Relaxed structures from a DFT study of a regular O atom near the interface of amorphous HfO2 on amorphous InGa3Zn2O8

They can include metastable forms and reference structures, such as a clean host or a free molecule. Learned potentials proposed many of the starting structures, and made any amorphous part.

A reaction's end (Ga30HHf40In10O160Zn20, charge +1), relaxed in r2SCAN:
261
Lattice="11 0 0 0 11 0 0 0 25.96" pbc="T T T"
O 6.26 8.405 0.003
Ga 0.884 4.841 0.189
O 0.61 1.336 0.398
Ga 1.785 9.355 0.535
O 4.258 0.012 0.671
O 4.503 5.749 0.743
O 0.454 8.098 0.862
O 3.42 8.458 0.9
Zn 4.736 1.916 0.998
In 9.681 2.367 0.986
O 10.25 5.844 0.983
O 7.702 9.945 1.334
Zn 7.251 0.818 1.707
O 1.821 5.512 1.686
O 7.144 5.836 1.692
Zn 7.031 7.986 1.773
In 9.79 9.797 1.805
O 1.059 10.366 1.944
Ga 1.415 1.285 2.135
O 6.269 2.63 2.099
Zn 5.665 4.566 2.052
Ga 4.481 9.782 2.079
O 3.153 2.067 2.225
Ga 0.496 6.758 2.272
O 0.666 3.05 2.416
In 3.462 6.773 2.427
O 8.965 7.753 2.369
O 9.341 0.884 2.463
Ga 8.843 5.729 2.49
O 8.972 3.747 2.607
O 5.231 8.095 2.838
Zn 2.533 3.871 2.859
O 5.755 0.071 2.986
O 1.69 7.831 3.175
O 4.238 4.903 3.39
O 3.354 10.149 3.502
Zn 7.512 2.813 3.617
Ga 10.616 3.926 3.619
O 10.624 5.766 3.603
Zn 4.026 1.008 3.727
Ga 1.514 9.649 3.727
O 10.275 9.617 3.951
O 1.159 0.732 4.065
O 8.18 6.035 4.303
In 10.071 0.727 4.517
In 9.017 7.966 4.522
Ga 6.707 10.648 4.482
H 1.423 5.385 4.704
Ga 5.402 7.894 4.707
O 7.058 8.881 4.736
O 1.981 4.594 4.776
O 3.516 7.015 4.841
O 8.002 0.958 4.924
O 10.223 2.893 5.048
O 6.57 3.541 5.077
O 3.601 2.044 5.238
Ga 3.783 5.195 5.23
Ga 7.208 5.158 5.547
O 1.616 9.337 5.597
O 5.808 6.357 5.661
O 5.825 0.278 5.971
In 1.888 1.176 6.034
Zn 5.039 2.829 6.196
Ga 2.783 8.079 6.155
O 4.61 8.685 6.392
O 9.755 7.887 6.452
O 10.813 0.299 6.556
Zn 0.029 9.293 6.726
Ga 7.46 1.105 6.77
Ga 10.476 3.397 6.798
O 4.183 4.519 6.892
Ga 4.767 10.374 7.153
O 1.065 2.621 7.312
O 10.55 5.144 7.281
O 7.931 5.191 7.261
Zn 5.695 7.188 7.402
O 3.048 10.993 7.404
O 6.327 2.323 7.574
O 9.103 2.316 7.558
Ga 9.132 6.606 7.622
O 2.064 7.421 7.706
O 8.329 10.743 7.753
Ga 9.93 0.635 8.207
O 7.425 7.646 8.196
Zn 0.944 5.873 8.288
O 5.823 10.428 8.628
In 7.713 3.601 8.677
O 0.42 9.808 8.664
Ga 4.243 4.65 8.822
O 4.58 6.64 8.887
Ga 7.47 9.412 8.852
Ga 2.221 10.324 8.925
Zn 1.79 2.653 9.02
Zn 5.484 1.535 9.197
O 3.79 2.852 9.152
O 10.226 6.895 9.201
Ga 2.881 7.38 9.454
O 6.044 4.608 9.628
O 2.391 5.46 9.598
O 3.504 9.168 9.567
O 1.964 0.772 9.976
O 9.924 0.999 10.034
Ga 10.739 8.691 10.025
O 7.2 2.038 10.075
O 8.962 9.325 10.116
In 6.337 6.638 10.212
O 8.888 4.157 10.433
O 6.445 8.823 10.477
O 1.368 7.843 10.598
Ga 9.578 5.867 10.675
Ga 4.892 9.886 10.694
O 4.854 0.707 10.799
O 1.149 3.142 10.755
Ga 8.323 0.927 11.017
Zn 0.503 0.45 11.148
In 3.322 1.994 11.222
O 8.173 6.861 11.174
Ga 1.859 4.801 11.421
Zn 7.219 3.472 11.535
O 3.564 4.03 11.675
O 10.995 5.327 11.686
Ga 7.974 8.802 11.687
O 5.078 6.696 11.874
O 0.095 9.603 11.851
In 10.276 3.147 12.018
O 7.712 10.671 12.208
O 4.543 9.376 12.404
O 8.346 2.106 12.496
Ga 4.741 5.071 12.534
Ga 1.155 8.043 12.496
O 10.971 1.29 12.815
O 2.125 6.324 12.823
O 2.802 0.93 12.929
O 6.255 4.141 12.971
Zn 5.71 8.059 13.207
O 1.293 3.72 13.324
O 10.604 7.412 13.401
O 7.614 8.233 13.377
Zn 10.372 10.405 13.466
Zn 3.47 10.222 13.642
O 9.715 4.203 13.806
Hf 0.259 5.525 13.87
Hf 7.413 0.809 14.084
Hf 1.551 1.935 14.103
O 2.118 8.625 14.06
O 4.307 5.242 14.378
Zn 8.933 7.448 14.541
O 5.722 2.029 14.693
Hf 3.188 6.927 14.713
O 8.926 10.681 14.731
Hf 5.759 4.022 15.036
O 4.925 7.947 14.976
O 0.541 10.815 15.048
O 8.456 2.141 15.334
O 6.127 10.62 15.27
O 1.667 5.671 15.368
O 3.017 2.435 15.495
O 3.312 10.574 15.537
O 7.342 5.074 15.59
O 10.078 5.961 15.611
O 0.376 2.218 15.75
Hf 9.144 4.089 15.805
Hf 9.935 0.857 16.104
Hf 4.599 0.999 16.106
Hf 1.568 9.471 16.149
O 7.951 7.893 16.157
Hf 6.169 8.87 16.428
O 2.699 7.678 16.603
O 10.995 8.122 16.699
O 5.413 3.945 17.02
Hf 1.822 3.002 17.145
O 10.959 4.135 17.06
Hf 0.69 6.222 17.078
O 10.122 10.393 17.5
O 5.94 1.208 17.611
O 5.476 7.187 17.551
O 8.441 4.277 17.717
Hf 9.136 8.503 17.737
Hf 6.851 5.633 17.794
O 9.508 1.841 17.884
O 3.489 1.885 17.889
O 4.946 9.712 17.941
O 7.495 9.71 17.901
O 2.147 10.105 17.894
O 2.187 4.831 18.018
Hf 3.686 8.084 18.43
O 1.033 1.799 18.561
O 8.24 6.853 18.678
Hf 5.271 2.85 18.79
Hf 10.05 3.654 18.895
O 10.754 5.773 18.907
O 1.653 7.517 18.983
Hf 6.396 10.938 19.211
Hf 10.059 0.426 19.252
Hf 2.658 0.512 19.311
O 6.071 4.776 19.416
O 10.134 8.444 19.544
O 3.838 6.469 19.68
O 6.906 2.099 19.794
Hf 1.78 5.626 19.918
O 4.613 0.936 19.995
O 3.242 9.421 20.095
O 8.351 10.81 20.122
O 0.763 10.794 20.176
O 0.718 3.913 20.335
O 8.848 4.534 20.265
O 4.173 3.449 20.419
Hf 9.462 6.508 20.435
O 9.839 2.092 20.469
Hf 0.968 8.777 20.503
O 6.128 9.747 20.936
O 2.343 1.613 21.137
Hf 4.742 5.325 21.163
Hf 7.615 3.255 21.271
O 0.405 6.797 21.271
O 8.044 7.685 21.313
Hf 0.541 2.306 21.532
O 2.657 5.592 21.747
Hf 8.089 9.63 21.799
Hf 4.357 9.045 21.855
O 10.255 9.47 21.93
Hf 4.199 2.004 21.971
O 6.636 4.897 21.982
O 5.29 7.179 22.025
O 2.272 8.441 22.157
O 6.216 2.134 22.5
O 9.141 5.718 22.48
O 4.209 10.961 22.518
O 4.234 3.962 22.89
Hf 7.233 6.674 22.933
O 8.678 2.823 22.951
O 0.458 3.478 23.148
Hf 1.621 6.763 23.064
O 0.407 0.939 23.236
O 7.198 8.698 23.497
O 8.649 10.765 23.483
Hf 10.643 10.151 23.728
Hf 9.643 4.38 23.878
O 3.156 1.715 24.021
O 0.317 8.202 23.975
O 4.258 8.924 24.014
Hf 7.074 2.191 24.386
O 3.09 6.349 24.408
O 0.312 5.791 24.54
O 5.783 5.95 24.467
Hf 3.912 10.864 24.549
O 6.05 0.309 24.686
Hf 1.266 2.167 24.663
O 8.466 6.547 24.744
Hf 4.124 4.473 24.761
O 1.9 10.309 24.95
O 8.052 3.877 25.122
Hf 7.484 9.954 25.138
Hf 4.621 7.45 25.337
O 5.41 3.006 25.405
Hf 10.174 7.351 25.387
O 10.673 3.505 25.548
O 2.325 3.81 25.473
O 9.577 9.41 25.499
Zn 7.18 5.447 25.79
O 8.182 1.226 25.867

A reaction's end (Ga30HHf40In10O160Zn20, charge +1), relaxed in r2SCAN:
261
Lattice="11 0 0 0 11 0 0 0 25.96" pbc="T T T"
O 6.158 8.451 0.019
Ga 0.773 4.851 0.056
O 0.641 1.351 0.446
Ga 1.8 9.357 0.525
O 0.621 7.963 0.68
O 4.279 10.959 0.673
O 4.462 5.749 0.814
O 10.214 5.793 0.875
O 3.405 8.422 0.941
Zn 4.773 1.858 1.003
In 9.748 2.43 1.114
O 7.745 9.819 1.353
O 1.723 5.507 1.625
Zn 7.295 0.762 1.709
O 7.231 5.936 1.695
Zn 7.045 7.943 1.736
In 9.829 9.848 1.826
O 1.035 10.33 1.947
Zn 5.675 4.635 2.039
Ga 4.504 9.688 2.043
H 1.649 4.635 2.074
Ga 1.431 1.335 2.161
O 6.102 2.682 2.184
Ga 0.261 6.897 2.246
O 3.221 1.893 2.283
O 0.658 3.094 2.42
O 9.394 7.768 2.374
O 9.326 0.848 2.482
O 8.793 3.654 2.52
In 3.381 6.732 2.506
Ga 8.891 5.502 2.559
O 5.24 8.03 2.847
O 5.835 10.998 2.964
O 1.594 7.803 3.162
O 4.303 4.939 3.507
O 10.585 5.692 3.531
O 3.375 10.019 3.496
Zn 7.45 2.827 3.611
Zn 3.182 3.3 3.563
Ga 1.485 9.624 3.731
Zn 4.137 0.769 3.791
Ga 0.315 4.075 3.962
O 10.318 9.691 4.049
O 1.202 0.767 4.062
O 8.147 6.082 4.265
In 10.099 0.827 4.513
In 9.103 7.954 4.499
Ga 6.804 10.622 4.478
O 1.999 4.375 4.714
Ga 5.443 7.885 4.701
O 7.125 8.853 4.699
O 8.027 0.982 4.937
O 3.46 7.043 4.857
O 10.325 2.967 5.046
O 6.606 3.553 5.13
O 3.669 2.027 5.155
Ga 3.591 5.257 5.301
Ga 7.21 5.199 5.54
O 1.643 9.406 5.615
O 5.815 6.392 5.704
O 5.838 0.267 5.922
In 1.898 1.183 6.042
Zn 5.056 2.913 6.199
Ga 2.787 8.131 6.174
O 9.787 7.881 6.45
O 4.625 8.705 6.377
O 10.828 0.349 6.567
Zn 0.004 9.343 6.684
Ga 7.46 1.126 6.762
Ga 10.482 3.397 6.824
O 4.107 4.533 6.908
Ga 4.796 10.388 7.141
O 1.102 2.645 7.314
O 10.554 5.142 7.321
O 7.941 5.211 7.257
O 3.085 0.043 7.402
Zn 5.701 7.223 7.423
O 6.309 2.32 7.573
O 9.097 2.33 7.559
Ga 9.143 6.619 7.629
O 2.084 7.433 7.712
O 8.336 10.757 7.742
Ga 9.928 0.65 8.212
O 7.441 7.664 8.205
Zn 0.955 5.894 8.293
O 5.841 10.446 8.617
In 7.703 3.62 8.669
O 0.43 9.82 8.652
Ga 4.221 4.67 8.847
O 4.584 6.662 8.899
Ga 7.481 9.429 8.853
Ga 2.228 10.346 8.909
Zn 1.795 2.662 9.031
Zn 5.482 1.544 9.203
O 3.796 2.86 9.165
O 10.234 6.916 9.211
Ga 2.89 7.401 9.463
O 3.513 9.192 9.55
O 6.036 4.622 9.62
O 2.402 5.472 9.608
O 1.969 0.779 9.977
O 9.927 1.014 10.037
Ga 10.747 8.706 10.016
O 7.203 2.053 10.069
O 8.967 9.346 10.116
In 6.344 6.648 10.214
O 8.881 4.173 10.43
O 6.444 8.836 10.475
O 1.38 7.859 10.6
Ga 9.58 5.878 10.675
Ga 4.891 9.893 10.699
O 4.864 0.712 10.807
O 1.148 3.149 10.76
Ga 8.321 0.937 11.013
Zn 0.507 0.452 11.148
In 3.328 1.997 11.229
O 8.178 6.876 11.176
Ga 1.859 4.805 11.433
Zn 7.226 3.483 11.537
O 3.565 4.032 11.682
O 10.99 5.33 11.69
Ga 7.975 8.814 11.685
O 0.092 9.604 11.85
O 5.082 6.696 11.875
In 10.274 3.15 12.018
O 7.705 10.681 12.203
O 4.524 9.368 12.399
O 8.346 2.111 12.495
Ga 4.747 5.072 12.536
Ga 1.149 8.042 12.497
O 10.969 1.291 12.813
O 2.119 6.323 12.825
O 2.798 0.928 12.927
O 6.256 4.14 12.977
Zn 5.706 8.063 13.204
O 1.29 3.721 13.326
O 10.597 7.412 13.405
O 7.608 8.245 13.376
Zn 10.366 10.408 13.46
Zn 3.458 10.217 13.642
O 9.71 4.196 13.813
Hf 0.248 5.521 13.875
Hf 7.407 0.807 14.08
Hf 1.548 1.935 14.102
O 2.11 8.619 14.062
O 4.301 5.237 14.378
Zn 8.926 7.451 14.536
O 5.716 2.023 14.692
Hf 3.179 6.918 14.714
O 8.917 10.675 14.726
Hf 5.748 4.014 15.04
O 4.917 7.939 14.97
O 0.533 10.805 15.044
O 8.451 2.134 15.333
O 6.119 10.612 15.26
O 1.657 5.663 15.371
O 3.015 2.431 15.493
O 3.297 10.568 15.535
O 7.333 5.061 15.599
O 10.068 5.95 15.616
O 0.374 2.209 15.749
Hf 9.135 4.08 15.814
Hf 9.931 0.847 16.1
Hf 4.594 0.985 16.102
Hf 1.555 9.457 16.145
O 7.939 7.868 16.154
Hf 6.159 8.859 16.418
O 2.692 7.669 16.601
O 10.984 8.107 16.697
O 5.401 3.949 17.026
Hf 1.816 2.99 17.145
O 10.948 4.12 17.067
Hf 0.676 6.207 17.081
O 10.113 10.376 17.488
O 5.942 1.21 17.599
O 5.468 7.186 17.554
O 8.431 4.269 17.732
Hf 9.124 8.486 17.73
Hf 6.837 5.624 17.797
O 9.505 1.827 17.878
O 3.489 1.871 17.881
O 4.931 9.716 17.916
O 7.487 9.697 17.885
O 2.14 10.076 17.894
O 2.176 4.823 18.016
Hf 3.674 8.082 18.428
O 1.041 1.778 18.554
O 8.223 6.844 18.692
Hf 5.261 2.838 18.788
Hf 10.04 3.64 18.905
O 10.736 5.761 18.914
O 1.638 7.508 18.982
Hf 10.041 0.403 19.246
Hf 6.382 10.926 19.193
Hf 2.665 0.49 19.299
O 6.071 4.761 19.426
O 10.115 8.433 19.538
O 3.824 6.456 19.671
O 6.895 2.097 19.793
Hf 1.761 5.613 19.913
O 4.617 0.925 19.983
O 3.246 9.417 20.089
O 8.323 10.805 20.11
O 0.756 10.788 20.17
O 0.724 3.886 20.324
O 8.858 4.52 20.304
O 9.854 2.067 20.444
O 4.172 3.433 20.428
Hf 9.435 6.504 20.449
Hf 0.946 8.771 20.493
O 6.103 9.72 20.894
O 2.364 1.566 21.13
Hf 4.72 5.319 21.162
Hf 7.565 3.261 21.271
O 0.379 6.785 21.269
O 8.03 7.682 21.341
Hf 0.561 2.252 21.498
O 2.641 5.585 21.74
Hf 8.05 9.632 21.789
Hf 4.349 9.037 21.861
O 10.217 9.489 21.897
Hf 4.2 1.994 21.983
O 6.603 4.903 21.994
O 5.251 7.165 22.036
O 2.259 8.437 22.131
O 6.202 2.133 22.522
O 9.079 5.726 22.544
O 4.245 10.951 22.531
O 8.682 2.739 22.893
O 4.209 3.954 22.897
Hf 7.182 6.688 22.964
Hf 1.612 6.763 23.048
O 0.496 3.425 23.107
O 0.407 0.914 23.223
O 7.059 8.751 23.446
O 8.628 10.735 23.498
Hf 10.622 10.143 23.706
Hf 9.666 4.275 23.774
O 0.286 8.201 23.906
O 3.172 1.707 24.027
O 4.187 8.898 24.026
Hf 7.078 2.189 24.411
O 0.235 5.772 24.426
O 3.043 6.319 24.429
O 5.739 5.938 24.516
Hf 3.933 10.847 24.558
O 6.078 0.288 24.72
Hf 1.272 2.115 24.67
Hf 4.103 4.442 24.769
O 8.328 6.825 24.788
O 8.007 3.969 24.968
O 1.907 10.351 24.963
Hf 7.474 9.888 25.127
Hf 10.16 7.364 25.34
O 5.404 2.984 25.406
O 2.266 3.818 25.446
Hf 4.558 7.427 25.364
O 10.625 3.434 25.479
O 9.622 9.441 25.511
Zn 7.244 5.504 25.79
O 8.164 1.304 25.953

A reaction's end (Ga30HHf40In10O160Zn20, charge +1), relaxed in r2SCAN:
261
Lattice="11 0 0 0 11 0 0 0 25.96" pbc="T T T"
O 6.09 8.586 0.017
Ga 0.91 4.925 0.074
O 0.609 1.361 0.418
Ga 1.8 9.482 0.494
O 4.231 0.038 0.654
O 4.478 5.801 0.742
O 10.304 5.9 0.828
O 0.429 8.256 0.763
O 3.36 8.491 0.895
Zn 4.782 1.909 0.961
In 9.738 2.445 1.088
O 7.844 9.726 1.371
O 1.768 5.581 1.632
Zn 7.376 0.681 1.724
O 7.176 6.043 1.714
Zn 6.923 8.007 1.722
In 9.902 9.789 1.827
Zn 5.64 4.67 1.982
Ga 4.468 9.798 2.045
O 1.095 10.411 1.974
O 6.048 2.758 2.149
Ga 1.42 1.316 2.153
O 3.146 2.084 2.18
Ga 0.344 6.964 2.196
O 8.729 3.763 2.389
In 3.366 6.82 2.449
O 9.328 0.843 2.468
O 0.563 2.986 2.489
H 10.964 4.873 2.469
O 9.478 7.588 2.546
Zn 2.666 3.926 2.635
Ga 8.821 5.627 2.571
O 5.153 8.106 2.842
O 5.846 0.071 2.905
O 1.606 7.868 3.183
O 10.729 5.359 3.286
O 4.238 4.996 3.355
Zn 7.42 2.923 3.511
O 3.383 10.2 3.488
Zn 4.066 1.072 3.673
Ga 1.54 9.697 3.766
O 10.302 9.681 4.012
O 1.179 0.77 4.115
Ga 0.377 3.8 4.152
O 8.395 5.993 4.394
In 10.072 0.766 4.54
Ga 6.739 10.638 4.451
O 2.048 4.255 4.607
In 9.043 8.024 4.579
O 7.075 8.851 4.606
Ga 5.388 7.871 4.695
O 3.466 6.941 4.877
O 8.024 0.912 4.968
O 10.192 2.903 5.143
O 6.622 3.543 5.095
Ga 3.607 5.093 5.173
O 3.716 1.899 5.313
Ga 7.274 5.155 5.557
O 5.93 6.404 5.639
O 1.654 9.338 5.62
O 5.872 0.173 5.976
In 1.938 1.157 6.078
Zn 5.082 2.868 6.185
Ga 2.772 8.029 6.179
O 4.602 8.647 6.371
O 9.776 7.884 6.5
O 10.835 0.303 6.601
Zn 0.053 9.303 6.737
Ga 7.453 1.036 6.785
O 4.164 4.537 6.847
Ga 10.438 3.346 6.923
Ga 4.764 10.334 7.146
O 1.103 2.648 7.308
O 10.555 5.122 7.297
O 7.941 5.162 7.295
Zn 5.693 7.142 7.387
O 3.057 10.957 7.447
O 6.329 2.275 7.572
O 9.097 2.266 7.645
Ga 9.129 6.589 7.651
O 2.036 7.423 7.74
O 8.335 10.692 7.784
O 7.418 7.613 8.219
Ga 9.935 0.568 8.254
Zn 0.931 5.862 8.317
O 5.809 10.387 8.634
In 7.684 3.567 8.694
O 0.403 9.799 8.698
Ga 4.222 4.638 8.797
O 4.566 6.623 8.871
Ga 7.458 9.377 8.874
Zn 1.786 2.634 9.032
Ga 2.214 10.295 8.957
O 3.784 2.84 9.141
Zn 5.463 1.506 9.188
O 10.214 6.868 9.23
Ga 2.874 7.356 9.477
O 6.018 4.59 9.611
O 2.387 5.442 9.613
O 3.49 9.138 9.604
O 1.952 0.756 9.988
Ga 10.726 8.666 10.047
O 9.91 0.965 10.074
O 7.17 2.014 10.098
O 8.951 9.289 10.143
In 6.324 6.615 10.203
O 8.87 4.131 10.451
O 6.436 8.798 10.494
O 1.352 7.819 10.615
Ga 9.556 5.843 10.697
Ga 4.888 9.865 10.701
O 4.838 0.686 10.795
O 1.133 3.123 10.759
Ga 8.302 0.903 11.034
Zn 0.502 0.432 11.173
In 3.315 1.976 11.225
O 8.146 6.829 11.197
Ga 1.846 4.773 11.435
Zn 7.204 3.45 11.548
O 3.552 4.003 11.689
O 10.98 5.302 11.698
Ga 7.961 8.773 11.71
O 5.051 6.678 11.86
O 0.087 9.587 11.872
In 10.258 3.128 12.025
O 7.698 10.646 12.225
O 4.543 9.364 12.415
O 8.322 2.086 12.514
Ga 4.727 5.056 12.534
Ga 1.137 8.022 12.508
O 10.945 1.279 12.828
O 2.115 6.304 12.833
O 2.775 0.908 12.921
O 6.251 4.146 12.973
Zn 5.694 8.029 13.201
O 1.284 3.701 13.324
O 10.585 7.385 13.405
O 7.597 8.207 13.402
Zn 10.346 10.392 13.472
Zn 3.455 10.208 13.636
O 9.705 4.181 13.824
Hf 0.25 5.501 13.878
Hf 7.398 0.803 14.089
Hf 1.534 1.913 14.107
O 2.101 8.611 14.064
O 4.304 5.231 14.382
Zn 8.912 7.398 14.553
O 5.705 2.027 14.7
Hf 3.174 6.91 14.715
O 8.909 10.671 14.743
Hf 5.767 4.019 15.037
O 4.914 7.928 14.974
O 0.534 10.829 15.046
O 8.433 2.132 15.345
O 6.105 10.614 15.253
O 1.66 5.651 15.376
O 2.997 2.412 15.496
O 3.29 10.565 15.527
O 7.358 5.06 15.592
O 10.075 5.944 15.621
O 0.343 2.244 15.742
Hf 9.153 4.063 15.829
Hf 9.925 0.859 16.101
Hf 4.588 0.98 16.108
Hf 1.555 9.47 16.14
O 7.932 7.84 16.179
Hf 6.164 8.868 16.404
O 2.683 7.676 16.597
O 10.976 8.122 16.688
O 5.41 3.992 17.021
Hf 1.817 3.008 17.141
O 10.962 4.139 17.085
Hf 0.683 6.226 17.078
O 10.123 10.399 17.495
O 5.96 1.25 17.585
O 5.471 7.222 17.561
O 8.444 4.301 17.744
Hf 9.128 8.509 17.729
Hf 6.859 5.665 17.779
O 3.499 1.895 17.88
O 9.514 1.861 17.875
O 7.491 9.723 17.86
O 4.93 9.765 17.875
O 2.137 10.096 17.889
O 2.192 4.84 18.014
Hf 3.682 8.116 18.412
O 1.045 1.792 18.549
O 8.235 6.872 18.704
Hf 5.281 2.878 18.774
Hf 10.051 3.675 18.916
O 10.749 5.791 18.915
O 1.65 7.534 18.972
Hf 10.067 0.444 19.24
Hf 6.401 10.965 19.168
Hf 2.684 0.514 19.295
O 6.085 4.808 19.411
O 10.127 8.457 19.531
O 3.838 6.5 19.661
O 6.916 2.142 19.787
Hf 1.784 5.641 19.902
O 4.641 0.962 19.969
O 3.271 9.458 20.063
O 8.341 10.837 20.083
O 0.773 10.818 20.177
O 0.741 3.917 20.323
O 8.884 4.561 20.327
O 4.186 3.472 20.406
O 9.866 2.102 20.453
Hf 9.453 6.541 20.453
Hf 0.96 8.799 20.471
O 6.12 9.746 20.86
O 2.384 1.6 21.116
Hf 4.753 5.356 21.138
Hf 7.597 3.286 21.279
O 0.396 6.818 21.264
O 8.046 7.71 21.341
Hf 0.583 2.289 21.5
O 2.667 5.616 21.723
Hf 4.367 9.068 21.834
Hf 8.053 9.671 21.763
O 10.214 9.503 21.888
Hf 4.225 2.033 21.96
O 6.639 4.94 21.984
O 5.274 7.199 22.023
O 2.283 8.471 22.089
O 6.232 2.167 22.517
O 4.281 10.987 22.498
O 9.114 5.776 22.595
O 8.71 2.79 22.916
O 4.251 4 22.866
Hf 7.204 6.72 22.965
Hf 1.641 6.803 23.021
O 0.531 3.46 23.116
O 0.404 0.967 23.215
O 7.065 8.79 23.434
O 8.606 10.811 23.439
Hf 10.616 10.193 23.676
Hf 9.72 4.308 23.808
O 0.366 8.271 23.917
O 3.198 1.747 23.982
O 4.169 8.94 23.989
Hf 7.114 2.211 24.401
O 0.3 5.822 24.418
O 3.068 6.35 24.398
O 5.783 6.004 24.503
Hf 3.963 10.897 24.521
O 6.082 0.33 24.71
Hf 1.3 2.139 24.673
Hf 4.152 4.488 24.737
O 8.331 6.898 24.823
O 1.915 10.453 24.928
O 8.061 3.988 25.016
Hf 7.491 9.916 25.096
Hf 10.185 7.403 25.29
Hf 4.554 7.478 25.333
O 5.447 3.03 25.363
O 9.584 9.482 25.404
O 10.706 3.515 25.52
O 2.349 3.822 25.458
Zn 7.274 5.534 25.802
O 8.162 1.278 25.954
